Relaxed structures from a DFT study of interstitial H in amorphous In-Ga-Zn oxide (In:Ga:Zn = 5:1:3)

They can include metastable forms and reference structures, such as a clean host or a free molecule. Learned potentials proposed many of the starting structures, and made any amorphous part.

A periodic cell (Ga8HIn40O96Zn24, charge +1), relaxed in HSE06:
169
Lattice="12.9606 0 0 0 12.9606 0 0 0 12.9606" pbc="T T T"
O 10.517 2.201 0.062
In 11.508 0.311 0.445
In 6.554 4.046 0.439
O 2.063 4.789 0.442
In 2.294 6.943 0.392
Zn 8.014 11.748 0.415
O 4.499 10.368 0.601
Zn 11.269 3.896 0.746
O 6.686 7.685 0.821
O 8.923 9.95 0.846
O 0.444 0.975 0.895
Ga 3.635 3.535 0.904
O 4.747 5.074 0.877
O 10.546 5.757 1.068
Zn 1.132 11.916 1.126
O 6.451 12.735 1.195
O 5.325 2.491 1.342
O 9.848 12.362 1.321
O 11.668 9.048 1.573
O 0.698 6.78 1.748
Zn 3.004 9.56 1.691
O 2.785 12.817 1.811
Ga 10.408 10.533 1.936
Zn 11.73 7.061 1.988
O 3.519 7.561 2.039
O 12.435 3.681 2.239
O 7.291 4.915 2.24
Zn 5.393 11.3 2.232
In 1.125 4.794 2.33
In 5.424 6.442 2.284
Zn 1.66 1.414 2.398
In 7.833 8.789 2.367
O 2.694 3.166 2.509
Zn 9.209 5.501 2.489
O 1.453 10.481 2.522
Zn 9.421 0.717 2.671
In 5.997 1.171 2.803
O 11.87 11.325 2.877
O 11.156 1.408 3.19
O 7.958 1.788 3.296
O 3.977 10.227 3.332
O 8.799 7.146 3.426
O 9.481 9.833 3.41
O 6.799 10.404 3.354
In 12.809 9.499 3.484
Ga 11.583 3.076 3.737
Zn 7.213 3.647 3.681
O 6.2 7.75 3.681
In 2.761 11.94 3.728
O 4.995 12.692 3.784
O 10.14 4.244 3.928
In 2.67 7.207 3.902
O 11.731 7.489 3.918
O 1.022 0.537 4.042
O 4.361 5.655 4.094
O 1.545 5.484 4.209
In 3.897 3.645 4.258
In 11.731 12.701 4.346
O 5.664 2.632 4.393
O 9.582 12.588 4.459
In 5.268 9.385 4.663
In 10.039 8.311 4.821
O 1.211 8.399 4.774
In 8.301 10.985 4.791
Zn 8.433 1.033 5.145
O 12.674 3.093 5.249
In 7.462 6.874 5.164
O 7.337 4.731 5.335
O 2.401 2.905 5.43
O 11.549 9.765 5.353
O 3.808 8.07 5.502
O 8.06 8.971 5.538
Ga 0.802 1.556 5.578
Zn 12.728 7.317 5.59
H 11.839 5.075 5.735
O 3.148 12.262 5.727
In 9.345 4.43 5.793
In 5.192 12.537 5.883
O 7.315 12.573 5.918
In 1.268 4.546 6.034
O 12.341 0.347 6.193
O 9.427 6.597 6.201
In 4.45 6.151 6.316
O 8.506 2.475 6.358
O 12.317 5.557 6.419
O 5.512 10.452 6.465
O 4.566 4.089 6.62
In 6.401 3.084 6.703
O 1.167 10.557 6.67
O 6.221 7.022 6.828
In 2.139 8.655 6.769
O 2.386 6.233 6.864
Ga 12.419 9.978 6.938
O 5.157 1.334 7.102
Zn 3.468 2.422 7.133
O 1.728 1.361 7.205
Zn 7.233 9.565 7.203
O 0.029 8.226 7.411
O 8.788 10.691 7.462
In 1.965 12.231 7.478
O 10.028 4.296 7.725
Zn 8.03 12.419 7.812
Zn 11.64 12.95 7.964
O 1.105 4.128 8.2
O 11.559 10.96 8.204
In 9.598 6.482 8.332
In 9.228 2.409 8.438
In 12.001 4.459 8.406
O 3.115 8.986 8.53
O 9.694 0.372 8.57
In 4.737 10.286 8.65
O 3.65 12.037 8.649
O 7.143 2.895 8.701
O 10.425 8.362 8.663
Ga 9.974 10.13 8.713
O 11.895 2.463 8.944
In 2.352 5.782 8.912
In 6.294 7.125 8.95
O 6.448 9.153 8.885
O 6.491 12.248 8.977
O 0.507 12.877 9.029
In 1.119 2.004 9.102
O 4.426 6.235 9.122
In 4.909 0.649 9.166
O 3.401 2.143 9.242
O 7.888 5.846 9.255
O 11.272 5.999 9.576
In 12.358 8.008 9.569
O 1.27 7.17 9.932
In 7.434 4.045 10.431
O 9.419 2.924 10.472
O 0.45 9.815 10.498
O 9.767 10.608 10.456
Zn 9.835 12.534 10.475
In 2.388 8.827 10.582
O 2.732 4.86 10.745
Zn 3.845 3.211 10.783
O 4.141 10.041 10.818
In 0.178 11.859 10.808
Zn 6.889 11.883 10.816
In 11.496 2.51 11.035
Ga 4.473 5.947 10.998
O 0.742 2.471 11.105
O 6.136 7.212 11.144
O 11.508 0.328 11.215
O 5.428 4.372 11.167
O 5.158 0.078 11.292
Zn 1.089 4.327 11.747
O 11.979 7.781 11.658
O 8.379 12.869 11.722
O 9.122 7.596 11.767
Zn 8.894 9.535 11.807
O 1.949 12.422 11.846
O 11.998 4.471 11.911
In 10.716 6.213 11.853
O 3.683 7.385 11.861
O 7.024 10.303 11.907
Zn 8.821 1.773 12.075
O 7.074 2.491 12.132
In 3.805 11.686 12.096
In 5.427 8.965 12.197
O 7.998 5.091 12.26
Ga 7.561 6.856 12.279
Zn 1.741 1.333 12.407
O 3.367 2.37 12.477
In 12.761 9.305 12.736
Zn 5.774 1.161 12.785
O 1.843 8.97 12.861
O 12.545 11.376 12.882

A periodic cell (Ga8HIn40O96Zn24, charge +1), relaxed in r2SCAN:
169
Lattice="12.9606 0 0 0 12.9606 0 0 0 12.9606" pbc="T T T"
O 10.486 2.221 0.079
In 6.571 4.059 0.445
In 2.28 6.945 0.392
Zn 8.008 11.74 0.409
In 11.504 0.367 0.5
O 2.062 4.773 0.457
Zn 11.229 3.908 0.734
O 4.54 10.351 0.662
O 4.741 5.101 0.841
O 6.69 7.696 0.828
O 8.915 9.928 0.841
O 0.486 0.953 0.893
Ga 3.644 3.548 0.909
O 10.515 5.76 1.035
O 6.466 12.74 1.204
Zn 0.973 11.846 1.3
O 9.835 12.33 1.301
O 5.328 2.503 1.355
O 11.652 9.046 1.541
O 2.805 12.651 1.607
Zn 3.032 9.546 1.719
O 0.692 6.788 1.751
Zn 11.705 7.067 1.89
Ga 10.406 10.519 1.918
O 3.519 7.56 2.03
O 12.436 3.649 2.177
Zn 1.779 1.38 2.3
In 1.116 4.772 2.34
O 7.284 4.921 2.261
In 5.433 6.439 2.285
Zn 5.436 11.299 2.262
In 7.842 8.791 2.393
O 2.72 3.147 2.526
Zn 9.209 5.506 2.475
O 1.47 10.406 2.6
Zn 9.42 0.661 2.663
In 6.054 1.186 2.817
O 11.932 11.32 2.796
O 11.219 1.304 3.049
O 8.023 1.777 3.294
O 8.817 7.138 3.433
O 9.506 9.848 3.428
O 4.013 10.208 3.352
O 6.82 10.424 3.399
In 12.789 9.448 3.528
Ga 11.584 2.989 3.655
Zn 7.391 3.643 3.718
O 6.204 7.733 3.701
In 2.799 11.915 3.707
O 10.101 4.134 3.814
O 11.687 7.499 3.804
O 4.947 12.735 3.759
O 1.153 0.479 3.938
In 2.648 7.197 3.892
O 4.285 5.649 4.071
O 1.351 5.545 4.238
In 3.97 3.603 4.293
In 11.756 12.637 4.327
O 5.776 2.647 4.417
O 9.624 12.587 4.481
In 5.303 9.377 4.708
O 1.117 8.267 4.842
In 10.061 8.309 4.856
In 8.332 10.989 4.863
O 12.688 2.917 5.14
Zn 8.517 1.057 5.175
In 7.487 6.837 5.176
Zn 12.771 6.815 5.226
O 2.408 2.912 5.415
O 7.506 4.711 5.368
O 11.534 9.798 5.351
Ga 0.902 1.475 5.501
O 3.789 8.072 5.495
O 8.036 8.962 5.557
O 3.143 12.266 5.72
In 9.633 4.506 5.775
In 5.182 12.569 5.895
O 7.311 12.641 5.903
In 1.107 4.447 6.021
O 12.466 0.224 6.153
O 9.461 6.652 6.193
In 4.434 6.149 6.305
O 8.67 2.498 6.351
O 12.235 5.433 6.421
O 5.519 10.478 6.497
O 4.615 4.083 6.589
O 1.159 10.521 6.576
In 6.503 3.101 6.684
O 6.208 7.039 6.826
In 2.115 8.619 6.757
O 2.374 6.186 6.87
Ga 12.427 9.909 6.942
O 5.174 1.366 7.117
Zn 3.487 2.435 7.132
O 1.76 1.347 7.182
Zn 7.217 9.556 7.219
O 8.74 10.766 7.4
In 1.917 12.2 7.445
O 0.062 8.283 7.665
O 9.95 4.389 7.807
Zn 7.974 12.49 7.817
Zn 11.616 12.909 7.895
O 1.11 4.043 8.219
O 11.542 10.935 8.173
In 9.532 6.495 8.336
In 9.317 2.423 8.434
In 11.992 4.575 8.353
O 9.704 0.344 8.562
O 3.099 9.023 8.552
O 3.622 12.079 8.607
O 7.183 2.855 8.69
O 10.267 8.411 8.662
Ga 9.911 10.202 8.668
In 4.738 10.351 8.693
H 1.174 7.619 8.8
O 11.813 2.533 8.894
In 2.453 5.56 8.867
O 6.452 9.185 8.919
In 6.271 7.151 8.955
O 6.448 12.251 8.991
O 0.424 12.875 8.972
In 1.07 1.988 9.066
O 4.441 6.189 9.137
In 4.864 0.68 9.197
O 3.382 2.21 9.239
O 7.837 5.858 9.299
O 11.223 6.073 9.62
O 1.301 7.186 9.678
In 12.146 8.128 9.651
In 7.43 4.027 10.419
O 9.402 2.925 10.497
O 0.412 9.8 10.531
O 9.818 10.623 10.45
Zn 9.827 12.558 10.478
In 2.413 8.916 10.615
Zn 3.837 3.203 10.82
O 2.703 4.871 10.801
In 0.145 11.892 10.797
Zn 6.83 11.931 10.847
O 4.135 10.147 10.881
In 11.477 2.531 11.012
Ga 4.481 5.959 11.03
O 0.717 2.469 11.082
O 11.488 0.355 11.238
O 5.416 4.366 11.185
O 6.099 7.232 11.172
O 5.126 0.082 11.34
O 1.986 12.524 11.575
O 9.12 7.634 11.735
O 12.066 7.697 11.714
O 8.364 12.875 11.717
Zn 1.062 4.294 11.782
In 10.669 6.184 11.821
O 3.605 7.403 11.801
Zn 8.899 9.569 11.791
O 12.001 4.469 11.912
O 7.05 10.339 11.903
Zn 8.813 1.767 12.09
O 7.067 2.493 12.133
In 5.436 9.024 12.199
O 8.021 5.115 12.254
Ga 7.563 6.882 12.278
In 3.717 11.783 12.319
Zn 1.718 1.314 12.36
O 3.351 2.358 12.499
In 12.767 9.323 12.741
Zn 5.759 1.18 12.796
O 1.862 9.015 12.874
O 12.563 11.404 12.886

A periodic cell (Ga8HIn40O96Zn24, charge +1), relaxed in HSE06:
169
Lattice="12.9606 0 0 0 12.9606 0 0 0 12.9606" pbc="T T T"
O 10.511 2.21 0.053
In 11.512 0.345 0.439
In 6.557 4.054 0.446
In 2.295 6.941 0.406
Zn 8.022 11.754 0.41
O 2.067 4.781 0.457
O 4.513 10.368 0.613
Zn 11.255 3.899 0.732
O 6.691 7.699 0.83
O 0.459 0.961 0.903
Ga 3.639 3.541 0.92
O 4.743 5.09 0.87
O 8.911 9.949 0.852
O 10.519 5.757 1.027
O 6.466 12.742 1.203
O 5.324 2.497 1.347
Zn 1.008 11.867 1.289
O 9.869 12.345 1.304
O 11.657 9.067 1.526
O 0.69 6.776 1.729
Zn 3.021 9.561 1.708
O 2.764 12.716 1.74
Zn 11.709 7.083 1.876
Ga 10.411 10.527 1.929
O 3.514 7.561 2.044
O 12.429 3.677 2.21
O 7.282 4.919 2.25
Zn 5.416 11.313 2.248
In 1.116 4.781 2.331
In 5.431 6.437 2.291
Zn 1.724 1.392 2.359
In 7.844 8.79 2.386
O 2.706 3.167 2.534
Zn 9.207 5.513 2.476
O 1.454 10.402 2.598
Zn 9.435 0.69 2.662
In 6.036 1.191 2.809
O 11.909 11.307 2.858
O 11.195 1.358 3.124
O 7.997 1.776 3.287
O 4.007 10.231 3.332
O 8.8 7.147 3.433
O 9.5 9.837 3.421
O 6.809 10.402 3.372
In 12.78 9.459 3.541
Ga 11.584 3.036 3.697
Zn 7.344 3.647 3.711
O 6.19 7.725 3.707
In 2.782 11.925 3.729
O 10.1 4.169 3.848
O 11.677 7.514 3.789
O 4.977 12.732 3.769
In 2.649 7.197 3.898
O 1.103 0.492 4
O 4.277 5.645 4.077
O 1.358 5.551 4.225
In 3.945 3.609 4.293
In 11.741 12.677 4.332
O 5.738 2.654 4.396
O 9.604 12.581 4.463
In 5.281 9.378 4.677
O 1.121 8.272 4.832
In 8.316 10.986 4.815
In 10.053 8.306 4.852
Zn 8.486 1.049 5.158
O 12.691 2.964 5.177
Zn 12.769 6.813 5.189
In 7.482 6.856 5.178
O 2.409 2.93 5.44
O 7.468 4.726 5.357
O 11.538 9.74 5.381
Ga 0.853 1.496 5.542
O 3.78 8.079 5.485
O 8.046 8.974 5.545
O 3.163 12.251 5.726
In 9.554 4.499 5.78
In 5.197 12.562 5.878
O 7.316 12.604 5.895
In 1.133 4.476 6.029
O 12.405 0.265 6.168
O 9.445 6.646 6.2
In 4.441 6.148 6.28
O 8.611 2.493 6.352
O 12.306 5.484 6.462
O 5.506 10.466 6.466
O 4.622 4.089 6.6
O 1.155 10.534 6.587
In 6.482 3.106 6.693
In 2.103 8.623 6.743
O 6.203 7.021 6.821
O 2.405 6.183 6.868
Ga 12.43 9.91 6.96
O 5.179 1.354 7.102
Zn 3.487 2.433 7.135
O 1.754 1.335 7.188
Zn 7.213 9.576 7.202
O 8.745 10.743 7.439
In 1.938 12.199 7.446
O 0.089 8.305 7.696
O 9.975 4.37 7.779
Zn 7.998 12.478 7.806
Zn 11.618 12.903 7.914
O 1.135 4.043 8.222
O 11.54 10.929 8.188
In 12.012 4.569 8.335
In 9.556 6.48 8.336
In 9.289 2.436 8.431
O 3.073 9.007 8.536
O 9.703 0.373 8.562
In 4.713 10.302 8.644
O 3.628 12.043 8.623
O 7.185 2.9 8.689
O 10.286 8.391 8.684
Ga 9.921 10.178 8.688
H 1.183 7.618 8.803
O 11.85 2.551 8.909
In 2.467 5.562 8.858
In 6.278 7.136 8.947
O 6.419 9.162 8.883
O 6.47 12.27 8.98
O 0.458 12.866 8.985
In 1.075 1.988 9.068
O 4.446 6.2 9.145
In 4.874 0.653 9.167
O 3.404 2.175 9.241
O 7.856 5.87 9.294
O 11.239 6.055 9.613
In 12.161 8.115 9.65
O 1.311 7.174 9.672
In 7.427 4.04 10.426
O 9.41 2.932 10.482
O 0.437 9.795 10.539
O 9.804 10.617 10.458
Zn 9.838 12.55 10.47
In 2.413 8.875 10.61
Zn 3.836 3.195 10.818
O 2.711 4.865 10.78
O 4.147 10.083 10.838
In 0.177 11.879 10.795
Zn 6.864 11.924 10.824
In 11.487 2.535 11.003
Ga 4.48 5.953 11.024
O 0.727 2.45 11.084
O 11.511 0.343 11.21
O 5.416 4.367 11.183
O 6.106 7.235 11.172
O 5.142 0.083 11.312
O 12.06 7.719 11.703
O 1.988 12.487 11.654
O 8.38 12.877 11.717
Zn 1.082 4.277 11.778
In 10.699 6.191 11.825
O 3.607 7.384 11.809
O 9.129 7.613 11.767
Zn 8.9 9.555 11.806
O 12.006 4.466 11.908
O 7.044 10.331 11.894
Zn 8.819 1.781 12.07
O 7.072 2.499 12.14
In 5.45 9.012 12.196
In 3.767 11.723 12.169
O 7.986 5.107 12.254
Ga 7.562 6.874 12.281
Zn 1.724 1.305 12.389
O 3.34 2.37 12.504
In 12.783 9.325 12.742
Zn 5.778 1.167 12.791
O 1.861 8.987 12.862
O 12.583 11.4 12.88

A periodic cell (Ga8HIn40O96Zn24, charge +1), relaxed in r2SCAN:
169
Lattice="12.9606 0 0 0 12.9606 0 0 0 12.9606" pbc="T T T"
O 10.503 2.207 0.076
In 6.53 4.043 0.404
O 2.014 4.82 0.441
In 2.259 6.965 0.378
In 11.527 0.357 0.497
Zn 8.028 11.726 0.473
O 4.535 10.385 0.631
Zn 11.264 3.889 0.731
O 4.711 5.077 0.846
O 6.663 7.671 0.806
O 0.488 1.011 0.889
Ga 3.624 3.531 0.911
O 8.913 9.934 0.898
O 10.518 5.741 1.05
Zn 1.249 11.947 0.991
O 6.476 12.739 1.213
O 5.317 2.479 1.322
O 9.945 12.278 1.411
O 11.644 9.031 1.51
Zn 3.067 9.545 1.681
O 0.674 6.886 1.81
O 2.848 12.836 1.786
Zn 11.667 7.033 1.948
O 3.504 7.556 2.039
Ga 10.435 10.474 2.022
O 12.43 3.695 2.216
O 7.248 4.878 2.228
In 1.107 4.833 2.332
In 5.412 6.419 2.276
Zn 5.406 11.31 2.254
Zn 1.704 1.426 2.382
Zn 9.16 5.416 2.421
In 7.775 8.788 2.371
O 1.5 10.5 2.408
O 2.693 3.173 2.513
Zn 9.416 0.651 2.71
In 5.986 1.186 2.823
O 11.218 1.329 3.065
O 11.845 11.019 3.247
O 7.976 1.74 3.32
In 0.047 9.278 3.264
O 8.735 7.054 3.363
O 3.976 10.196 3.362
O 6.808 10.449 3.376
O 9.454 9.775 3.466
Ga 11.564 3.024 3.679
Zn 7.283 3.613 3.691
O 6.187 7.769 3.651
In 2.775 11.938 3.715
O 10.053 4.123 3.809
O 4.976 12.69 3.792
O 11.751 7.567 3.887
O 1.056 0.528 4.027
In 2.721 7.214 3.951
O 4.428 5.694 4.136
O 1.661 5.446 4.186
In 3.867 3.698 4.302
In 11.823 12.712 4.349
O 5.661 2.661 4.385
O 9.647 12.566 4.51
In 9.94 8.153 4.715
In 5.315 9.405 4.707
O 1.154 8.335 4.851
In 8.325 10.965 4.862
Zn 8.499 1.017 5.185
O 12.62 3.02 5.201
In 7.378 6.795 5.152
O 7.43 4.676 5.342
O 2.336 2.975 5.46
O 3.832 8.096 5.547
O 7.938 8.932 5.524
Ga 0.848 1.576 5.574
Zn 12.615 7.286 5.722
O 3.152 12.203 5.734
In 9.531 4.46 5.761
In 5.196 12.545 5.9
O 7.333 12.587 5.938
In 1.064 4.601 5.991
O 12.402 0.334 6.227
O 9.369 6.594 6.183
O 11.132 9.156 6.167
O 8.596 2.473 6.355
In 4.408 6.15 6.426
O 12.237 5.581 6.495
O 5.533 10.475 6.52
O 4.584 4.083 6.618
O 1.099 10.587 6.58
In 6.452 3.088 6.662
In 2.159 8.655 6.792
O 2.34 6.264 6.881
O 6.214 7 6.863
H 10.73 8.743 6.986
O 5.162 1.356 7.08
Zn 3.468 2.476 7.138
O 1.78 1.353 7.198
Zn 7.241 9.512 7.227
Ga 12.499 9.983 7.226
O 8.79 10.683 7.462
In 1.974 12.228 7.478
O 0.168 8.265 7.64
O 9.946 4.33 7.777
Zn 8.029 12.418 7.826
Zn 11.65 0.083 7.997
O 1.11 4.1 8.226
In 11.979 4.498 8.318
In 9.558 6.462 8.33
O 11.551 11.037 8.345
In 9.245 2.394 8.431
O 9.688 0.342 8.608
O 10.41 8.384 8.601
O 3.114 9.073 8.553
O 7.117 2.821 8.703
In 4.783 10.351 8.686
O 3.665 12.094 8.668
Ga 9.941 10.168 8.776
O 11.848 2.453 8.878
In 2.301 5.766 8.927
O 6.484 9.167 8.929
In 6.284 7.134 8.977
O 6.503 12.231 9.004
O 0.529 12.899 9.035
In 1.134 2.038 9.075
O 4.393 6.247 9.109
In 4.961 0.712 9.157
O 3.421 2.182 9.237
O 7.863 5.832 9.288
O 11.225 6 9.611
In 12.364 7.929 9.645
O 1.294 7.127 10.084
In 7.437 4.016 10.415
O 9.411 2.911 10.483
O 0.421 9.823 10.517
O 9.759 10.61 10.524
Zn 9.831 12.546 10.513
In 2.403 8.852 10.594
Zn 3.869 3.211 10.786
O 2.749 4.851 10.771
O 4.166 10.072 10.841
In 0.149 11.883 10.807
Zn 6.906 11.895 10.852
In 11.491 2.524 10.999
Ga 4.451 5.95 11.005
O 0.733 2.49 11.084
O 6.124 7.195 11.144
O 11.504 0.349 11.232
O 5.44 4.382 11.175
O 5.19 0.105 11.294
Zn 1.073 4.354 11.731
O 9.095 7.615 11.744
O 11.942 7.748 11.706
In 10.647 6.171 11.825
O 8.398 12.857 11.794
O 11.996 4.465 11.908
O 3.699 7.407 11.88
Zn 8.881 9.537 11.867
O 7.028 10.318 11.944
O 1.943 12.417 11.887
Zn 8.823 1.774 12.102
O 7.072 2.478 12.104
In 3.839 11.722 12.123
In 5.429 8.957 12.215
O 8.042 5.083 12.263
Ga 7.554 6.841 12.271
Zn 1.734 1.37 12.374
O 3.357 2.382 12.469
In 12.747 9.335 12.684
Zn 5.79 1.153 12.804
O 1.843 9 12.844
O 12.547 11.411 12.921

A periodic cell (Ga8HIn40O96Zn24, charge +1), relaxed in HSE06:
169
Lattice="12.9606 0 0 0 12.9606 0 0 0 12.9606" pbc="T T T"
O 10.524 2.193 0.057
In 11.529 0.331 0.433
In 6.524 4.04 0.414
O 2.018 4.835 0.448
In 2.271 6.965 0.397
Zn 8.038 11.729 0.463
O 4.523 10.386 0.601
Zn 11.28 3.881 0.734
O 6.665 7.67 0.817
O 0.467 0.992 0.887
Ga 3.625 3.527 0.92
O 4.718 5.066 0.881
O 8.913 9.946 0.906
Zn 1.247 11.951 1.002
O 10.53 5.744 1.057
O 6.485 12.738 1.217
O 5.315 2.469 1.313
O 9.976 12.29 1.411
O 11.662 9.058 1.505
Zn 3.067 9.552 1.68
O 0.681 6.872 1.811
O 2.828 12.854 1.821
Zn 11.68 7.052 1.953
Ga 10.439 10.483 2.026
O 3.499 7.559 2.059
O 12.429 3.702 2.239
O 7.253 4.873 2.227
Zn 5.403 11.316 2.242
In 1.106 4.831 2.328
In 5.407 6.421 2.289
Zn 1.669 1.428 2.396
Zn 9.164 5.431 2.434
In 7.781 8.779 2.366
O 1.497 10.498 2.414
O 2.683 3.179 2.514
Zn 9.436 0.671 2.712
In 5.984 1.19 2.813
O 11.2 1.367 3.142
O 7.963 1.74 3.315
In 0.037 9.305 3.275
O 3.978 10.223 3.35
O 11.835 11.028 3.274
O 8.731 7.072 3.377
O 6.797 10.417 3.355
O 9.45 9.777 3.458
Ga 11.569 3.058 3.717
Zn 7.258 3.618 3.696
O 6.181 7.753 3.668
In 2.781 11.953 3.717
O 10.064 4.155 3.845
O 5.001 12.695 3.794
In 2.688 7.203 3.947
O 11.734 7.606 3.885
O 1.04 0.538 4.045
O 4.395 5.676 4.13
O 1.627 5.452 4.184
In 3.857 3.681 4.293
O 5.641 2.661 4.364
In 11.803 12.726 4.357
O 9.625 12.56 4.498
In 9.931 8.175 4.726
In 5.29 9.396 4.684
O 1.146 8.344 4.844
In 8.297 10.969 4.814
Zn 8.47 1.013 5.175
O 12.636 3.038 5.226
In 7.386 6.813 5.168
O 7.411 4.69 5.343
O 2.346 2.986 5.473
O 3.81 8.092 5.519
O 7.954 8.95 5.521
Ga 0.836 1.583 5.583
Zn 12.604 7.292 5.71
O 3.155 12.224 5.722
In 9.485 4.463 5.771
In 5.197 12.544 5.892
O 7.33 12.558 5.932
In 1.083 4.608 5.999
O 12.388 0.337 6.226
O 9.361 6.597 6.197
O 11.146 9.127 6.186
O 8.561 2.471 6.358
In 4.412 6.139 6.371
O 12.278 5.595 6.513
O 5.511 10.467 6.488
O 4.599 4.083 6.625
O 1.113 10.582 6.603
In 6.445 3.096 6.685
In 2.155 8.639 6.785
O 2.369 6.254 6.88
O 6.194 6.988 6.852
H 10.751 8.721 7.005
O 5.173 1.347 7.084
Zn 3.476 2.474 7.143
O 1.772 1.356 7.199
Zn 7.231 9.546 7.216
Ga 12.512 9.976 7.236
O 8.787 10.671 7.51
In 1.976 12.238 7.461
O 0.182 8.268 7.65
O 9.963 4.323 7.761
Zn 8.038 12.413 7.824
Zn 11.649 0.068 7.995
O 1.124 4.106 8.229
In 11.994 4.505 8.307
In 9.572 6.452 8.339
O 11.553 11.025 8.343
In 9.232 2.412 8.432
O 3.1 9.041 8.545
O 9.691 0.369 8.599
O 10.427 8.369 8.612
O 3.662 12.059 8.646
O 7.139 2.879 8.703
In 4.749 10.308 8.657
Ga 9.954 10.147 8.791
O 11.874 2.483 8.893
In 2.322 5.764 8.92
O 6.443 9.15 8.897
In 6.275 7.124 8.966
O 6.508 12.254 9.004
O 0.544 12.897 9.033
In 4.937 0.672 9.148
In 1.128 2.043 9.073
O 4.398 6.25 9.132
O 3.43 2.155 9.243
O 7.87 5.854 9.288
O 11.236 5.991 9.607
In 12.378 7.913 9.639
O 1.302 7.116 10.066
In 7.435 4.036 10.427
O 9.417 2.919 10.475
O 0.444 9.821 10.514
O 9.762 10.602 10.529
Zn 9.839 12.538 10.5
In 2.4 8.825 10.591
Zn 3.865 3.21 10.787
O 2.753 4.851 10.76
O 4.154 10.043 10.822
In 0.18 11.876 10.795
Zn 6.912 11.889 10.844
In 11.496 2.532 10.993
Ga 4.45 5.947 11.01
O 0.732 2.483 11.08
O 6.132 7.21 11.145
O 11.521 0.343 11.202
O 5.439 4.384 11.183
O 5.179 0.092 11.293
Zn 1.089 4.341 11.734
O 11.947 7.765 11.69
In 10.679 6.184 11.841
O 9.108 7.594 11.781
O 8.408 12.858 11.786
O 11.993 4.466 11.911
O 3.705 7.395 11.896
Zn 8.884 9.524 11.873
O 7.026 10.305 11.934
O 1.958 12.409 11.891
Zn 8.829 1.782 12.081
O 7.08 2.486 12.117
In 3.839 11.694 12.077
In 5.43 8.956 12.202
O 8.008 5.081 12.267
Ga 7.549 6.841 12.276
Zn 1.73 1.361 12.378
O 3.333 2.402 12.475
In 12.759 9.337 12.676
Zn 5.816 1.14 12.796
O 1.838 8.975 12.838
O 12.561 11.404 12.89
